Relaxed structures: P42/mnm ZnF2(100) on P-4m2 CdZnTe2(100) [zincblende (110)]

6 cells of ZnF2(100) on 3 of CdZnTe2(100), with [012] along [011]; the film is strained by +0.3% and −3.9% in the plane and +2.8% along its normal. The learned potential PET-MAD placed the film on the substrate, for up to three pairs of terminations. DFT then relaxed up to 6 Å on each side of the interface, with the rest of the substrate held and the rest of the film rigid, and the same atoms of each slab alone.

The interface (15 Cd, 96 F, 30 Te and 63 Zn atoms), relaxed in r2SCAN+rVV10:
204
Lattice="4.4305 6.3806 0 -8.861 6.3806 0 0 0 53.76" pbc="T T F"
Te -2.219 4.465 6.662
Te 2.211 4.465 6.662
Te -2.219 10.846 6.662
Cd -4.434 5.92 7.381
Cd -0.004 5.92 7.381
Cd -4.434 12.3 7.381
Te -0.003 1.747 9.027
Zn -2.218 3.23 8.968
Zn 2.213 3.23 8.968
Te -4.434 8.128 9.027
Te -0.003 8.128 9.027
Zn -2.218 9.61 8.968
Cd 0 0 11.231
Te -2.215 4.653 11.231
Te 2.215 4.653 11.231
Cd -4.43 6.381 11.231
Cd 0 6.381 11.231
Te -2.215 11.034 11.231
Te 0 1.727 13.446
Zn -2.215 3.19 13.446
Zn 2.215 3.19 13.446
Te -4.431 8.108 13.446
Te 0 8.108 13.446
Zn -2.215 9.571 13.446
Cd 0 0 15.662
Te -2.215 4.653 15.662
Te 2.215 4.653 15.662
Cd -4.43 6.381 15.662
Cd 0 6.381 15.662
Te -2.215 11.034 15.662
Te 0 1.727 17.877
Zn -2.215 3.19 17.877
Zn 2.215 3.19 17.877
Te -4.431 8.108 17.877
Te 0 8.108 17.877
Zn -2.215 9.571 17.877
Cd 0 0 20.092
Te -2.215 4.653 20.092
Te 2.215 4.653 20.092
Cd -4.43 6.381 20.092
Cd 0 6.381 20.092
Te -2.215 11.034 20.092
Te 0.008 1.701 22.333
Zn -2.181 3.208 22.299
Te -4.418 8.07 22.34
Zn -6.637 9.537 22.271
Zn -2.211 9.53 22.262
Te 0.028 8.107 22.352
Te 2.191 4.733 24.407
Te -2.123 11.041 24.422
Te -2.188 4.717 24.49
Cd -4.359 12.696 24.548
Cd 0.019 6.456 24.637
Cd -4.438 6.452 24.704
Zn -2.002 2.845 26.274
Zn 2.026 3.097 26.41
Zn -2.159 9.532 26.508
Te -4.522 8.34 26.699
Te 0.099 1.44 26.867
Te 0.14 8.11 27.058
F -1.764 3.881 28.045
F 1.406 4.234 28.093
F -5.918 5.863 28.217
F -4.598 11.291 28.24
F -2.288 9.879 28.393
F -2.673 6.675 28.698
Zn -7.618 6.016 29.093
Zn -4.646 7.11 29.063
Zn -3.218 3.111 29.275
Zn -0.276 4.218 29.284
Zn 2.708 5.176 29.314
Zn -1.902 8.309 29.417
F -6.522 7.573 30.034
F 0.874 5.599 30.094
F 3.877 6.576 30.125
F -0.473 9.636 30.226
F -3.701 8.538 30.297
F -2.005 4.306 30.389
F 0.198 2.833 30.594
F 1.695 8.094 30.597
F -4.313 5.935 30.714
F -5.816 10.279 30.759
F -2.834 11.3 30.751
F -1.281 7.136 30.882
Zn -0.984 1.453 31.606
Zn -5.471 4.604 31.647
Zn -6.899 8.776 31.583
Zn -2.529 5.712 31.669
Zn 0.494 6.752 31.706
Zn -4.002 9.915 31.663
F 2.277 6.409 32.528
F -8.099 7.469 32.536
F -2.182 9.568 32.544
F -3.69 4.295 32.6
F -0.696 5.349 32.577
F -5.179 8.534 32.596
F -1.45 2.683 33.095
F 1.496 3.737 33.094
F -5.895 5.872 33.135
F -4.401 11.182 33.144
F -2.932 6.937 33.154
F 0.053 7.996 33.164
Zn -3.233 3.016 34.046
Zn -0.28 4.079 34.046
Zn 2.674 5.143 34.046
Zn -7.664 6.206 34.046
Zn -4.71 7.269 34.046
Zn -1.756 8.333 34.046
F -2.059 4.407 34.973
F 0.895 5.47 34.973
F 3.848 6.534 34.973
F -6.489 7.597 34.973
F -3.536 8.661 34.973
F -0.582 9.724 34.973
F 0.16 2.814 35.529
F -4.271 6.004 35.529
F -1.317 7.068 35.529
F 1.637 8.131 35.529
F -5.748 10.258 35.529
F -2.794 11.321 35.529
Zn -1.016 1.422 36.455
Zn -5.446 4.612 36.455
Zn -2.492 5.676 36.455
Zn 0.461 6.739 36.455
Zn -6.923 8.866 36.455
Zn -3.969 9.93 36.455
F -3.667 4.282 37.379
F -0.713 5.346 37.379
F 2.241 6.409 37.379
F -8.097 7.473 37.379
F -5.144 8.536 37.379
F -2.19 9.6 37.379
F -1.454 2.688 37.937
F 1.5 3.751 37.937
F -5.884 5.878 37.937
F -2.931 6.941 37.937
F 0.023 8.005 37.937
F -4.408 11.195 37.937
Zn -3.233 3.016 38.86
Zn -0.28 4.079 38.86
Zn 2.674 5.143 38.86
Zn -7.664 6.206 38.86
Zn -4.71 7.269 38.86
Zn -1.756 8.333 38.86
F -2.059 4.407 39.787
F 0.895 5.47 39.787
F 3.848 6.534 39.787
F -6.489 7.597 39.787
F -3.536 8.661 39.787
F -0.582 9.724 39.787
F 0.16 2.814 40.343
F -4.271 6.004 40.343
F -1.317 7.068 40.343
F 1.637 8.131 40.343
F -5.748 10.258 40.343
F -2.794 11.321 40.343
Zn -1.016 1.422 41.269
Zn -5.446 4.612 41.269
Zn -2.492 5.676 41.269
Zn 0.461 6.739 41.269
Zn -6.923 8.866 41.269
Zn -3.969 9.93 41.269
F -3.654 4.252 42.155
F -0.701 5.316 42.155
F 2.253 6.379 42.155
F -8.085 7.443 42.155
F -5.131 8.506 42.155
F -2.177 9.57 42.155
F -1.441 2.653 42.794
F 1.513 3.716 42.794
F -5.871 5.843 42.794
F -2.918 6.906 42.794
F 0.036 7.97 42.794
F -4.394 11.16 42.794
Zn -3.236 3.02 43.672
Zn -0.282 4.084 43.672
Zn 2.671 5.147 43.672
Zn -7.667 6.21 43.672
Zn -4.713 7.274 43.672
Zn -1.759 8.337 43.672
F -2.092 4.489 44.521
F 0.862 5.552 44.521
F 3.815 6.615 44.521
F -6.523 7.679 44.521
F -3.569 8.742 44.521
F -0.615 9.806 44.521
F 0.115 2.941 45.256
F -4.316 6.131 45.256
F -1.362 7.195 45.256
F 1.591 8.258 45.256
F -5.793 10.385 45.256
F -2.839 11.449 45.256
Zn -1.008 1.383 46.102
Zn -5.439 4.574 46.102
Zn -2.485 5.637 46.102
Zn 0.468 6.701 46.102
Zn -6.916 8.828 46.102
Zn -3.962 9.891 46.102
F 0.674 1.333 47.052
F -3.757 4.523 47.052
F -0.803 5.587 47.052
F 2.151 6.65 47.052
F -5.234 8.777 47.052
F -2.28 9.84 47.052

The strained slab of P42/mnm ZnF2(100) alone (96 F and 48 Zn atoms), relaxed in r2SCAN+rVV10:
144
Lattice="4.4305 6.3806 0 -8.861 6.3806 0 0 0 32" pbc="T T F"
F -1.516 2.95 6.622
F 1.437 4.014 6.622
F -5.947 6.141 6.622
F -2.993 7.205 6.622
F -0.039 8.268 6.623
F -4.47 11.459 6.622
Zn -3.198 2.999 7.572
Zn -0.244 4.062 7.572
Zn 2.71 5.126 7.572
Zn -7.628 6.189 7.572
Zn -4.675 7.253 7.572
Zn -1.721 8.316 7.572
F -2.084 4.577 8.399
F 0.869 5.64 8.399
F 3.823 6.704 8.398
F -6.514 7.766 8.399
F -3.561 8.83 8.399
F -0.608 9.894 8.399
F 0.146 2.927 9.15
F 1.623 8.243 9.149
F -5.761 10.371 9.149
F -2.807 11.435 9.149
F -4.285 6.119 9.15
F -1.331 7.181 9.15
Zn -0.995 1.45 9.99
Zn -5.426 4.64 9.99
Zn -2.472 5.704 9.99
Zn 0.482 6.767 9.99
Zn -6.902 8.894 9.991
Zn -3.949 9.957 9.99
F -3.629 4.269 10.867
F -0.675 5.333 10.867
F 2.279 6.397 10.867
F -8.059 7.46 10.867
F -5.105 8.522 10.866
F -2.151 9.586 10.867
F -1.414 2.676 11.51
F 1.539 3.739 11.51
F -5.845 5.867 11.509
F -2.891 6.931 11.509
F 0.063 7.993 11.51
F -4.368 11.184 11.51
Zn -3.209 3.041 12.39
Zn -0.255 4.105 12.39
Zn 2.699 5.168 12.39
Zn -7.639 6.232 12.39
Zn -4.685 7.295 12.39
Zn -1.732 8.359 12.39
F -2.034 4.433 13.316
F 0.919 5.496 13.316
F 3.873 6.559 13.316
F -6.465 7.623 13.316
F -3.511 8.686 13.316
F -0.558 9.75 13.316
F 0.184 2.84 13.872
F -4.246 6.03 13.872
F -1.292 7.093 13.872
F 1.661 8.157 13.872
F -5.723 10.284 13.872
F -2.769 11.347 13.872
Zn -0.991 1.448 14.798
Zn -5.421 4.638 14.798
Zn -2.468 5.702 14.798
Zn 0.486 6.765 14.798
Zn -6.898 8.892 14.798
Zn -3.944 9.955 14.798
F -3.642 4.308 15.722
F -0.688 5.372 15.722
F 2.265 6.435 15.722
F -8.073 7.498 15.722
F -5.119 8.562 15.722
F -2.165 9.625 15.722
F -1.429 2.713 16.28
F 1.524 3.777 16.28
F -5.86 5.904 16.28
F -2.906 6.967 16.28
F 0.048 8.03 16.28
F -4.383 11.221 16.28
Zn -3.209 3.041 17.204
Zn -0.255 4.105 17.204
Zn 2.699 5.168 17.204
Zn -7.639 6.232 17.204
Zn -4.685 7.295 17.204
Zn -1.732 8.359 17.204
F -2.034 4.433 18.131
F 0.919 5.496 18.131
F 3.873 6.559 18.131
F -6.465 7.623 18.131
F -3.511 8.686 18.131
F -0.558 9.75 18.131
F 0.184 2.84 18.686
F -4.246 6.03 18.686
F -1.292 7.093 18.686
F 1.661 8.157 18.686
F -5.723 10.284 18.686
F -2.769 11.347 18.686
Zn -0.991 1.448 19.612
Zn -5.421 4.638 19.612
Zn -2.468 5.702 19.612
Zn 0.486 6.765 19.612
Zn -6.898 8.892 19.612
Zn -3.944 9.955 19.612
F -3.63 4.278 20.499
F -0.676 5.342 20.499
F 2.278 6.405 20.499
F -8.06 7.468 20.499
F -5.106 8.532 20.499
F -2.153 9.595 20.499
F -1.416 2.678 21.137
F 1.538 3.742 21.137
F -5.846 5.869 21.137
F -2.893 6.932 21.137
F 0.061 7.995 21.137
F -4.37 11.186 21.137
Zn -3.211 3.046 22.015
Zn -0.258 4.109 22.015
Zn 2.696 5.173 22.015
Zn -7.642 6.236 22.015
Zn -4.688 7.3 22.015
Zn -1.735 8.363 22.015
F -2.067 4.514 22.864
F 0.886 5.578 22.864
F 3.84 6.641 22.864
F -6.498 7.705 22.864
F -3.544 8.768 22.864
F -0.591 9.832 22.864
F 0.139 2.967 23.6
F -4.291 6.157 23.6
F -1.338 7.221 23.6
F 1.616 8.284 23.6
F -5.768 10.411 23.6
F -2.814 11.474 23.6
Zn -0.984 1.409 24.445
Zn -5.414 4.6 24.445
Zn -2.461 5.663 24.445
Zn 0.493 6.726 24.445
Zn -6.891 8.853 24.445
Zn -3.937 9.917 24.445
F 0.698 1.358 25.396
F -3.732 4.549 25.396
F -0.778 5.612 25.396
F 2.175 6.676 25.396
F -5.209 8.803 25.396
F -2.255 9.866 25.396

The interface (15 Cd, 96 F, 30 Te and 63 Zn atoms), relaxed in r2SCAN+rVV10:
204
Lattice="4.4305 6.3806 0 -8.861 6.3806 0 0 0 53.76" pbc="T T F"
Te -0.002 1.645 6.522
Te -4.432 8.025 6.522
Te -0.002 8.025 6.522
Zn -2.219 2.778 7.311
Zn -6.649 9.159 7.311
Zn -2.218 9.159 7.311
Cd 0.002 0.088 8.866
Cd -4.429 6.468 8.866
Cd 0.001 6.468 8.866
Te -2.216 4.718 9.036
Te 2.215 4.718 9.036
Te -2.216 11.098 9.036
Te 0 1.727 11.191
Zn -2.215 3.19 11.191
Zn 2.215 3.19 11.191
Te -4.431 8.108 11.191
Te 0 8.108 11.191
Zn -2.215 9.571 11.191
Cd 0 0 13.406
Te -2.215 4.653 13.406
Te 2.215 4.653 13.406
Cd -4.43 6.381 13.406
Cd 0 6.381 13.406
Te -2.215 11.034 13.406
Te 0 1.727 15.621
Zn -2.215 3.19 15.621
Zn 2.215 3.19 15.621
Te -4.431 8.108 15.621
Te 0 8.108 15.621
Zn -2.215 9.571 15.621
Cd 0 0 17.837
Te -2.215 4.653 17.837
Te 2.215 4.653 17.837
Cd -4.43 6.381 17.837
Cd 0 6.381 17.837
Te -2.215 11.034 17.837
Te 0 1.727 20.052
Zn -2.215 3.19 20.052
Zn 2.215 3.19 20.052
Te -4.431 8.108 20.052
Te 0 8.108 20.052
Zn -2.215 9.571 20.052
Te -2.242 4.668 22.236
Cd -4.391 12.709 22.236
Te 2.229 4.647 22.304
Cd -4.444 6.418 22.278
Cd -0.006 6.38 22.27
Te -2.179 11.003 22.278
Te 0.055 1.771 24.36
Zn -2.193 3.119 24.369
Te -4.391 8.083 24.543
Te -0.041 8.079 24.519
Zn -6.583 9.588 24.575
Zn -2.25 9.6 24.553
Cd -4.232 5.894 26.245
Cd -0.074 5.925 26.279
Te -6.83 4.96 26.556
Cd -0.168 0.378 26.739
Te -2.14 4.169 26.74
Te 2.344 4.656 26.791
F 0.934 1.827 28.136
F -0.313 7.076 28.292
F -1.685 1.249 28.398
F -3.431 6.487 28.363
F -4.239 9.242 28.696
F -5.269 3.9 29.007
Zn -2.879 10.6 29.09
Zn -6.029 9.941 29.193
Zn -0.355 2.471 29.383
Zn 1.11 7.88 29.433
Zn -1.852 6.884 29.518
Zn -4.669 5.641 29.644
F 0.925 3.87 30.062
F -6.521 6.042 30.11
F -4.928 11.381 30.094
F -2.152 2.934 30.215
F -0.569 8.053 30.525
F -1.261 5.397 30.705
F -3.44 6.959 30.69
F 1.655 6.508 30.773
F -5.806 8.687 30.804
F 0.105 1.284 30.906
F -2.762 9.762 30.923
F -4.247 4.545 31.219
Zn 0.519 5.113 31.688
Zn 3.47 6.129 31.691
Zn -6.935 7.262 31.714
Zn -4.028 8.431 31.806
Zn -2.426 4.084 31.856
Zn -1.006 9.414 31.886
F -0.628 3.72 32.62
F 2.283 4.756 32.601
F -8.045 5.827 32.625
F -3.593 2.645 32.696
F -5.187 6.95 32.7
F -2.213 8.065 32.793
F -1.411 1.042 33.247
F 0.047 6.38 33.208
F -2.856 5.312 33.342
F -7.34 8.528 33.256
F -4.405 9.623 33.285
F -5.851 4.256 33.361
Zn -0.257 2.488 34.18
Zn -4.687 5.679 34.18
Zn -1.734 6.742 34.18
Zn 1.22 7.806 34.18
Zn -6.164 9.932 34.18
Zn -3.21 10.996 34.18
F -2.036 2.816 35.106
F 0.918 3.88 35.106
F -6.466 6.006 35.106
F -3.513 7.07 35.106
F -0.559 8.133 35.106
F -4.99 11.324 35.106
F 0.183 1.223 35.662
F -4.248 4.413 35.662
F -1.294 5.477 35.662
F 1.66 6.54 35.662
F -5.724 8.667 35.662
F -2.771 9.731 35.662
Zn -2.469 4.085 36.588
Zn 0.484 5.148 36.588
Zn 3.438 6.212 36.588
Zn -6.9 7.275 36.588
Zn -3.946 8.339 36.588
Zn -0.992 9.402 36.588
F -3.644 2.692 37.512
F -0.69 3.755 37.512
F 2.264 4.818 37.512
F -8.074 5.882 37.512
F -5.121 6.945 37.512
F -2.167 8.009 37.512
F -1.431 1.097 38.07
F -5.861 4.287 38.07
F -2.908 5.351 38.07
F 0.046 6.414 38.07
F -7.338 8.541 38.07
F -4.385 9.604 38.07
Zn -0.257 2.488 38.994
Zn -4.687 5.679 38.994
Zn -1.734 6.742 38.994
Zn 1.22 7.806 38.994
Zn -6.164 9.932 38.994
Zn -3.21 10.996 38.994
F -2.036 2.816 39.92
F 0.918 3.88 39.92
F -6.466 6.006 39.92
F -3.513 7.07 39.92
F -0.559 8.133 39.92
F -4.99 11.324 39.92
F 0.183 1.223 40.476
F -4.248 4.413 40.476
F -1.294 5.477 40.476
F 1.66 6.54 40.476
F -5.724 8.667 40.476
F -2.771 9.731 40.476
Zn -2.469 4.085 41.402
Zn 0.484 5.148 41.402
Zn 3.438 6.212 41.402
Zn -6.9 7.275 41.402
Zn -3.946 8.339 41.402
Zn -0.992 9.402 41.402
F -3.631 2.662 42.289
F -0.677 3.725 42.289
F 2.276 4.788 42.289
F -8.062 5.852 42.289
F -5.108 6.915 42.289
F -2.154 7.979 42.289
F -1.418 1.062 42.927
F -5.848 4.252 42.927
F -2.894 5.316 42.927
F 0.059 6.379 42.927
F -7.325 8.506 42.927
F -4.371 9.569 42.927
Zn -0.259 2.493 43.805
Zn -4.69 5.683 43.805
Zn -1.736 6.747 43.805
Zn 1.218 7.81 43.805
Zn -6.167 9.937 43.805
Zn -3.213 11 43.805
F -2.069 2.898 44.654
F 0.885 3.961 44.654
F -6.5 6.088 44.654
F -3.546 7.152 44.654
F -0.592 8.215 44.654
F -5.023 11.405 44.654
F 0.138 1.35 45.39
F -4.293 4.541 45.39
F -1.339 5.604 45.39
F 1.614 6.668 45.39
F -5.77 8.794 45.39
F -2.816 9.858 45.39
Zn -2.462 4.046 46.235
Zn 0.491 5.11 46.235
Zn 3.445 6.173 46.235
Zn -6.893 7.237 46.235
Zn -3.939 8.3 46.235
Zn -0.985 9.364 46.235
F -3.734 2.932 47.186
F -0.78 3.996 47.186
F 2.174 5.059 47.186
F -8.164 6.123 47.186
F -5.211 7.186 47.186
F -2.257 8.249 47.186
